Relaxed structures from a DFT study of these cases:
- the reaction BuNH2 → C4H10N* + H* (by C-H scission; BuNH2 = butylamine) on bare W(110)
- the reaction BuNH2 → C4H10N* + H* (by N-H scission; BuNH2 = butylamine) on bare W(110)
- butylamine adsorbed on bare W(110)

They can include metastable forms and reference structures, such as a clean host or a free molecule. Learned potentials proposed many of the starting structures, and made any amorphous part.

A slab (C4H11NW64), relaxed in r2SCAN+rVV10 with the first 32 atoms held:
80
Lattice="10.9511 0 0 -3.6504 10.3248 0 0 0 27.5" pbc="T T F"
W 0.913 1.291 6
W 3.65 1.291 6
W 6.388 1.291 6
W 9.126 1.291 6
W 0 3.872 6
W 2.738 3.872 6
W 5.476 3.872 6
W 8.213 3.872 6
W -0.913 6.453 6
W 1.825 6.453 6
W 4.563 6.453 6
W 7.301 6.453 6
W -1.825 9.034 6
W 0.913 9.034 6
W 3.65 9.034 6
W 6.388 9.034 6
W 0 0 8.235
W 2.738 0 8.235
W 5.476 0 8.235
W 8.213 0 8.235
W -0.913 2.581 8.235
W 1.825 2.581 8.235
W 4.563 2.581 8.235
W 7.301 2.581 8.235
W -1.825 5.162 8.235
W 0.913 5.162 8.235
W 3.65 5.162 8.235
W 6.388 5.162 8.235
W -2.738 7.744 8.235
W 0 7.744 8.235
W 2.738 7.744 8.235
W 5.476 7.744 8.235
W 0.912 1.289 10.479
W 3.652 1.289 10.478
W 6.388 1.292 10.474
W 9.125 1.291 10.478
W -0.002 3.87 10.473
W 2.737 3.87 10.475
W 5.462 3.882 10.486
W 8.212 3.871 10.473
W 1.838 6.443 10.482
W -0.91 6.454 10.474
W 4.564 6.454 10.476
W 7.302 6.453 10.475
W -1.825 9.032 10.482
W 0.912 9.034 10.476
W 3.649 9.038 10.473
W 6.387 9.036 10.478
W 0 0.003 12.649
W 5.475 0 12.646
W 8.211 0.004 12.644
W 1.816 2.573 12.633
W 4.556 2.564 12.627
W 7.3 2.575 12.636
W 10.036 2.582 12.644
W -1.819 5.163 12.635
W 0.898 5.154 12.622
W 6.401 5.169 12.635
W -2.733 7.747 12.639
W 0.005 7.742 12.646
W 2.741 7.761 12.62
W 5.476 7.758 12.626
W -0.912 10.322 12.648
W 3.655 5.162 12.773
H 6.449 5.114 14.965
N 3.595 5.177 15.053
H 2.687 4.754 15.23
H 3.506 6.154 15.325
H 5.377 7.267 15.496
H 4.719 3.49 15.571
H 7.888 7.145 15.623
C 4.6 4.517 15.929
C 5.933 5.231 15.944
C 5.881 6.709 16.302
C 7.267 7.298 16.513
H 6.587 4.698 16.642
H 7.222 8.371 16.703
H 4.202 4.478 16.95
H 5.269 6.85 17.202
H 7.774 6.817 17.353

A slab (C4H11NW64), relaxed in r2SCAN+rVV10 with the first 32 atoms held:
80
Lattice="10.9511 0 0 -3.6504 10.3248 0 0 0 27.5" pbc="T T F"
W 0.913 1.291 6
W 3.65 1.291 6
W 6.388 1.291 6
W 9.126 1.291 6
W 0 3.872 6
W 2.738 3.872 6
W 5.476 3.872 6
W 8.213 3.872 6
W -0.913 6.453 6
W 1.825 6.453 6
W 4.563 6.453 6
W 7.301 6.453 6
W -1.825 9.034 6
W 0.913 9.034 6
W 3.65 9.034 6
W 6.388 9.034 6
W 0 0 8.235
W 2.738 0 8.235
W 5.476 0 8.235
W 8.213 0 8.235
W -0.913 2.581 8.235
W 1.825 2.581 8.235
W 4.563 2.581 8.235
W 7.301 2.581 8.235
W -1.825 5.162 8.235
W 0.913 5.162 8.235
W 3.65 5.162 8.235
W 6.388 5.162 8.235
W -2.738 7.744 8.235
W 0 7.744 8.235
W 2.738 7.744 8.235
W 5.476 7.744 8.235
W 0.912 1.29 10.479
W 3.65 1.288 10.473
W 6.388 1.292 10.476
W 9.125 1.29 10.483
W -0.002 3.873 10.478
W 2.738 3.87 10.475
W 5.462 3.881 10.484
W 8.212 3.871 10.477
W 1.84 6.444 10.484
W -0.912 6.454 10.474
W 4.564 6.454 10.475
W 7.304 6.453 10.473
W -1.825 9.034 10.479
W 0.913 9.032 10.474
W 3.65 9.036 10.475
W 6.39 9.034 10.478
W 0.002 0.001 12.65
W 5.474 0.004 12.638
W 8.217 0.007 12.64
W 1.82 2.569 12.631
W 4.557 2.566 12.625
W 7.298 2.584 12.646
W 10.034 2.58 12.648
W 0.896 5.151 12.623
W 6.397 5.173 12.627
W 9.124 5.162 12.645
W -2.734 7.743 12.645
W -0.006 7.741 12.636
W 2.744 7.757 12.631
W 5.49 7.753 12.625
W -0.912 10.322 12.643
W 3.65 5.161 12.773
H 2.79 7.675 14.943
N 3.582 5.149 15.06
H 3.641 4.153 15.257
H 1.523 5.457 15.314
H 4.458 5.557 15.379
H 1.729 9.866 15.695
C 2.452 5.735 15.829
H 0.479 7.681 15.76
C 2.563 7.238 15.939
C 1.296 7.891 16.465
H 3.429 7.511 16.555
C 1.45 9.393 16.643
H 2.419 5.292 16.83
H 0.519 9.852 16.977
H 1.009 7.423 17.414
H 2.231 9.628 17.37

A slab (C4H11NW64), relaxed in r2SCAN+rVV10 with the first 32 atoms held:
80
Lattice="10.9511 0 0 -3.6504 10.3248 0 0 0 27.5" pbc="T T F"
W 0.913 1.291 6
W 3.65 1.291 6
W 6.388 1.291 6
W 9.126 1.291 6
W 0 3.872 6
W 2.738 3.872 6
W 5.476 3.872 6
W 8.213 3.872 6
W -0.913 6.453 6
W 1.825 6.453 6
W 4.563 6.453 6
W 7.301 6.453 6
W -1.825 9.034 6
W 0.913 9.034 6
W 3.65 9.034 6
W 6.388 9.034 6
W 0 0 8.235
W 2.738 0 8.235
W 5.476 0 8.235
W 8.213 0 8.235
W -0.913 2.581 8.235
W 1.825 2.581 8.235
W 4.563 2.581 8.235
W 7.301 2.581 8.235
W -1.825 5.162 8.235
W 0.913 5.162 8.235
W 3.65 5.162 8.235
W 6.388 5.162 8.235
W -2.738 7.744 8.235
W 0 7.744 8.235
W 2.738 7.744 8.235
W 5.476 7.744 8.235
W 0.912 1.29 10.478
W 3.649 1.288 10.473
W 6.388 1.292 10.477
W 9.124 1.29 10.483
W -0.002 3.873 10.477
W 2.738 3.87 10.473
W 5.462 3.881 10.484
W 8.212 3.871 10.477
W 1.839 6.443 10.484
W -0.912 6.454 10.474
W 4.564 6.454 10.476
W 7.305 6.453 10.473
W -1.825 9.034 10.479
W 0.913 9.032 10.473
W 3.65 9.036 10.475
W 6.39 9.034 10.478
W 0.001 0.001 12.649
W 5.473 0.005 12.637
W 8.216 0.007 12.642
W 1.819 2.569 12.631
W 4.557 2.567 12.625
W 7.298 2.585 12.647
W 10.034 2.58 12.648
W 0.898 5.15 12.623
W 6.4 5.173 12.626
W 9.125 5.161 12.645
W -2.735 7.742 12.645
W -0.005 7.741 12.635
W 2.743 7.756 12.631
W 5.491 7.753 12.626
W -0.912 10.323 12.643
W 3.652 5.162 12.77
H 2.757 7.659 14.947
N 3.61 5.154 15.056
H 3.703 4.162 15.26
H 1.547 5.412 15.323
H 4.477 5.592 15.361
H 1.612 9.815 15.674
C 2.471 5.712 15.833
H 0.452 7.593 15.787
C 2.55 7.217 15.946
C 1.27 7.838 16.479
H 3.414 7.51 16.555
C 1.378 9.346 16.635
H 2.454 5.266 16.833
H 0.44 9.777 16.988
H 2.169 9.619 17.338
H 1.009 7.372 17.437

A slab (C4H11NW64), relaxed in r2SCAN+rVV10 with the first 32 atoms held:
80
Lattice="10.9511 0 0 -3.6504 10.3248 0 0 0 27.5" pbc="T T F"
W 0.913 1.291 6
W 3.65 1.291 6
W 6.388 1.291 6
W 9.126 1.291 6
W 0 3.872 6
W 2.738 3.872 6
W 5.476 3.872 6
W 8.213 3.872 6
W -0.913 6.453 6
W 1.825 6.453 6
W 4.563 6.453 6
W 7.301 6.453 6
W -1.825 9.034 6
W 0.913 9.034 6
W 3.65 9.034 6
W 6.388 9.034 6
W 0 0 8.235
W 2.738 0 8.235
W 5.476 0 8.235
W 8.213 0 8.235
W -0.913 2.581 8.235
W 1.825 2.581 8.235
W 4.563 2.581 8.235
W 7.301 2.581 8.235
W -1.825 5.162 8.235
W 0.913 5.162 8.235
W 3.65 5.162 8.235
W 6.388 5.162 8.235
W -2.738 7.744 8.235
W 0 7.744 8.235
W 2.738 7.744 8.235
W 5.476 7.744 8.235
W 0.912 1.289 10.479
W 3.651 1.288 10.475
W 6.388 1.293 10.473
W 9.124 1.291 10.48
W -0.002 3.871 10.476
W 2.737 3.87 10.476
W 5.462 3.882 10.484
W 8.212 3.871 10.476
W 1.84 6.444 10.487
W -0.911 6.454 10.475
W 4.565 6.453 10.472
W 7.304 6.452 10.474
W -1.824 9.033 10.481
W 0.913 9.032 10.475
W 3.649 9.037 10.473
W 6.389 9.035 10.476
W 0.002 0.002 12.648
W 5.477 0.001 12.642
W 8.213 0.009 12.638
W 1.819 2.569 12.633
W 4.559 2.56 12.621
W 7.297 2.585 12.646
W 10.035 2.582 12.645
W 0.896 5.149 12.625
W -1.825 5.163 12.644
W 6.399 5.172 12.627
W -2.731 7.744 12.642
W 0.003 7.739 12.646
W 2.742 7.759 12.627
W 5.487 7.755 12.618
W -0.911 10.321 12.646
W 3.651 5.164 12.776
N 3.628 5.077 15.062
H 4.004 7.649 15.138
H 3.652 4.074 15.232
H 2.698 5.377 15.349
H 5.614 5.658 15.399
C 4.648 5.759 15.907
H 6.308 7.957 15.943
H 4.773 9.94 15.898
C 4.305 7.219 16.11
C 5.472 8.034 16.65
H 3.432 7.312 16.768
C 5.104 9.498 16.843
H 4.724 5.245 16.871
H 5.955 10.08 17.198
H 5.824 7.602 17.593
H 4.289 9.61 17.563

A slab (C4H11NW64), relaxed in r2SCAN+rVV10 with the first 32 atoms held:
80
Lattice="10.9511 0 0 -3.6504 10.3248 0 0 0 27.5" pbc="T T F"
W 0.913 1.291 6
W 3.65 1.291 6
W 6.388 1.291 6
W 9.126 1.291 6
W 0 3.872 6
W 2.738 3.872 6
W 5.476 3.872 6
W 8.213 3.872 6
W -0.913 6.453 6
W 1.825 6.453 6
W 4.563 6.453 6
W 7.301 6.453 6
W -1.825 9.034 6
W 0.913 9.034 6
W 3.65 9.034 6
W 6.388 9.034 6
W 0 0 8.235
W 2.738 0 8.235
W 5.476 0 8.235
W 8.213 0 8.235
W -0.913 2.581 8.235
W 1.825 2.581 8.235
W 4.563 2.581 8.235
W 7.301 2.581 8.235
W -1.825 5.162 8.235
W 0.913 5.162 8.235
W 3.65 5.162 8.235
W 6.388 5.162 8.235
W -2.738 7.744 8.235
W 0 7.744 8.235
W 2.738 7.744 8.235
W 5.476 7.744 8.235
W 0.912 1.29 10.479
W 3.651 1.288 10.475
W 6.388 1.292 10.475
W 9.125 1.291 10.481
W -0.002 3.871 10.476
W 2.736 3.869 10.475
W 5.462 3.881 10.485
W 8.212 3.87 10.475
W 1.839 6.443 10.485
W -0.911 6.454 10.474
W 4.564 6.454 10.473
W 7.304 6.453 10.474
W -1.824 9.034 10.48
W 0.912 9.033 10.475
W 3.649 9.037 10.475
W 6.388 9.034 10.479
W 5.475 0.001 12.643
W 8.213 0.006 12.642
W 1.818 2.571 12.634
W 4.558 2.566 12.626
W 7.296 2.586 12.646
W 10.035 2.581 12.645
W -1.825 5.162 12.644
W 0.897 5.152 12.622
W 6.401 5.174 12.624
W -2.732 7.743 12.643
W 0.002 7.741 12.646
W 2.739 7.759 12.624
W 5.484 7.753 12.627
W -0.912 10.322 12.643
W 0.001 0.002 12.65
W 3.655 5.166 12.775
N 3.626 5.171 15.041
H 4.357 4.514 15.311
H 2.747 4.725 15.298
H 4.754 6.854 15.534
H 3.017 7.124 15.464
C 3.787 6.426 15.813
C 3.69 6.226 17.314
H 4.451 5.505 17.637
H 2.715 5.791 17.566
H 3.117 8.254 17.735
H 4.845 7.973 17.793
C 3.877 7.539 18.067
C 3.796 7.363 19.577
H 4.563 6.672 19.932
H 2.825 6.96 19.872
H 3.935 8.312 20.096

A slab (C4H11NW64), relaxed in r2SCAN+rVV10 with the first 32 atoms held:
80
Lattice="10.9511 0 0 -3.6504 10.3248 0 0 0 27.5" pbc="T T F"
W 0.913 1.291 6
W 3.65 1.291 6
W 6.388 1.291 6
W 9.126 1.291 6
W 0 3.872 6
W 2.738 3.872 6
W 5.476 3.872 6
W 8.213 3.872 6
W -0.913 6.453 6
W 1.825 6.453 6
W 4.563 6.453 6
W 7.301 6.453 6
W -1.825 9.034 6
W 0.913 9.034 6
W 3.65 9.034 6
W 6.388 9.034 6
W 0 0 8.235
W 2.738 0 8.235
W 5.476 0 8.235
W 8.213 0 8.235
W -0.913 2.581 8.235
W 1.825 2.581 8.235
W 4.563 2.581 8.235
W 7.301 2.581 8.235
W -1.825 5.162 8.235
W 0.913 5.162 8.235
W 3.65 5.162 8.235
W 6.388 5.162 8.235
W -2.738 7.744 8.235
W 0 7.744 8.235
W 2.738 7.744 8.235
W 5.476 7.744 8.235
W 0.926 1.282 10.485
W 3.651 1.294 10.474
W 6.391 1.291 10.476
W 9.127 1.292 10.476
W 0.001 3.87 10.476
W 2.738 3.874 10.475
W 5.477 3.872 10.479
W 8.215 3.872 10.481
W -0.911 6.45 10.475
W 1.825 6.454 10.475
W 4.562 6.453 10.48
W 7.3 6.452 10.478
W -1.827 9.034 10.473
W 0.898 9.043 10.484
W 3.65 9.033 10.474
W 6.385 9.034 10.473
W 5.497 0.013 12.617
W 8.216 0 12.644
W -0.908 2.577 12.646
W 1.832 2.591 12.631
W 4.571 2.591 12.634
W 7.305 2.583 12.647
W 0.913 5.159 12.643
W 3.65 5.165 12.643
W 9.124 5.155 12.642
W 0.002 7.726 12.625
W 2.738 7.748 12.644
W 5.47 7.744 12.643
W 8.201 7.732 12.622
W 7.291 10.312 12.627
W 6.387 5.16 12.65
W 2.728 0.001 12.77
N -0.798 10.207 15.031
H -0.061 8.261 15.156
H 3.701 0.389 15.278
H 2.08 0.444 15.386
H -1.777 8.431 15.534
C -0.794 8.882 15.693
H 0.175 6.28 16.163
H 1.49 6.934 17.139
C 0.47 6.541 17.182
C -0.434 8.933 17.167
H 0.573 9.354 17.275
H -1.123 9.61 17.684
H 0.493 5.614 17.758
H -1.509 7.168 17.767
C -0.484 7.549 17.816
H -0.248 7.659 18.878

A slab (C4H11NW64), relaxed in r2SCAN+rVV10 with the first 32 atoms held:
80
Lattice="10.9511 0 0 -3.6504 10.3248 0 0 0 27.5" pbc="T T F"
W 0.913 1.291 6
W 3.65 1.291 6
W 6.388 1.291 6
W 9.126 1.291 6
W 0 3.872 6
W 2.738 3.872 6
W 5.476 3.872 6
W 8.213 3.872 6
W -0.913 6.453 6
W 1.825 6.453 6
W 4.563 6.453 6
W 7.301 6.453 6
W -1.825 9.034 6
W 0.913 9.034 6
W 3.65 9.034 6
W 6.388 9.034 6
W 0 0 8.235
W 2.738 0 8.235
W 5.476 0 8.235
W 8.213 0 8.235
W -0.913 2.581 8.235
W 1.825 2.581 8.235
W 4.563 2.581 8.235
W 7.301 2.581 8.235
W -1.825 5.162 8.235
W 0.913 5.162 8.235
W 3.65 5.162 8.235
W 6.388 5.162 8.235
W -2.738 7.744 8.235
W 0 7.744 8.235
W 2.738 7.744 8.235
W 5.476 7.744 8.235
W 0.913 1.288 10.481
W 3.648 1.287 10.47
W 6.388 1.291 10.464
W 9.125 1.295 10.481
W -0.003 3.866 10.477
W 2.734 3.861 10.47
W 5.466 3.878 10.472
W 8.214 3.872 10.473
W 1.83 6.441 10.488
W -0.912 6.456 10.475
W 4.555 6.457 10.492
W 7.298 6.462 10.477
W -1.824 9.033 10.477
W 0.917 9.023 10.481
W 3.658 9.03 10.482
W 6.396 9.036 10.475
W 5.468 0.016 12.623
W 8.209 0.023 12.622
W -0.9 2.591 12.642
W 1.826 2.577 12.638
W 4.566 2.569 12.626
W 7.294 2.593 12.638
W 0.913 5.148 12.641
W -1.827 5.171 12.637
W 6.416 5.153 12.623
W 8.209 7.743 12.642
W -3.643 10.322 12.64
W -0.91 10.32 12.643
W 3.678 5.121 12.726
W 5.471 7.708 12.692
W 0.005 7.754 12.656
W 2.79 7.788 12.735
H 1.27 6.832 13.746
H 5.172 7.617 14.671
C 4.033 7.813 14.685
H 4.103 10.007 14.82
N 3.752 5.327 14.977
H 4.678 4.983 15.219
H 3.092 4.655 15.36
C 3.938 9.128 15.482
C 3.536 6.664 15.579
H 2.463 6.788 15.736
H 2.905 9.269 15.824
H 5.95 9.14 16.271
H 4.018 6.685 16.564
C 4.927 9.26 16.637
H 4.849 10.246 17.096
H 4.752 8.518 17.418

A slab (C4H11NW64), relaxed in r2SCAN+rVV10 with the first 32 atoms held:
80
Lattice="10.9511 0 0 -3.6504 10.3248 0 0 0 27.5" pbc="T T F"
W 0.913 1.291 6
W 3.65 1.291 6
W 6.388 1.291 6
W 9.126 1.291 6
W 0 3.872 6
W 2.738 3.872 6
W 5.476 3.872 6
W 8.213 3.872 6
W -0.913 6.453 6
W 1.825 6.453 6
W 4.563 6.453 6
W 7.301 6.453 6
W -1.825 9.034 6
W 0.913 9.034 6
W 3.65 9.034 6
W 6.388 9.034 6
W 0 0 8.235
W 2.738 0 8.235
W 5.476 0 8.235
W 8.213 0 8.235
W -0.913 2.581 8.235
W 1.825 2.581 8.235
W 4.563 2.581 8.235
W 7.301 2.581 8.235
W -1.825 5.162 8.235
W 0.913 5.162 8.235
W 3.65 5.162 8.235
W 6.388 5.162 8.235
W -2.738 7.744 8.235
W 0 7.744 8.235
W 2.738 7.744 8.235
W 5.476 7.744 8.235
W 0.912 1.293 10.467
W 3.661 1.284 10.487
W 6.379 1.293 10.489
W 9.126 1.287 10.464
W 0.003 3.874 10.475
W 2.749 3.87 10.483
W 5.472 3.882 10.482
W 8.217 3.872 10.477
W -0.912 6.45 10.481
W 1.828 6.451 10.476
W 4.56 6.454 10.48
W 7.305 6.454 10.482
W -1.828 9.033 10.479
W 0.917 9.024 10.471
W 3.639 9.037 10.479
W 6.386 9.034 10.476
W 8.224 0.016 12.637
W 10.941 0.001 12.634
W -0.894 2.579 12.641
W 1.815 2.578 12.63
W 7.371 2.598 12.6
W -1.824 5.164 12.649
W 0.92 5.162 12.642
W 0.004 7.737 12.631
W 8.206 7.726 12.643
W 2.731 7.754 12.639
W 5.463 7.75 12.636
W -0.944 10.31 12.609
W 5.496 0.017 12.724
W 4.54 2.553 12.746
W 3.645 5.153 12.659
W 6.401 5.161 12.659
H 4.922 4.275 13.779
N 5.023 1.245 14.43
H 5.886 1.502 14.902
H 3.094 0.621 14.998
C 4.064 0.845 15.48
H 0.904 9.09 15.617
H 3.872 1.702 16.138
H 3.012 10.292 16.14
C 0.885 9.964 16.281
C 2.258 10.131 16.921
H 2.682 8.016 17.094
H 0.138 9.758 17.055
H 5.916 0.699 17.559
C 2.659 8.905 17.73
H 3.649 9.024 18.173
H 1.948 8.717 18.538
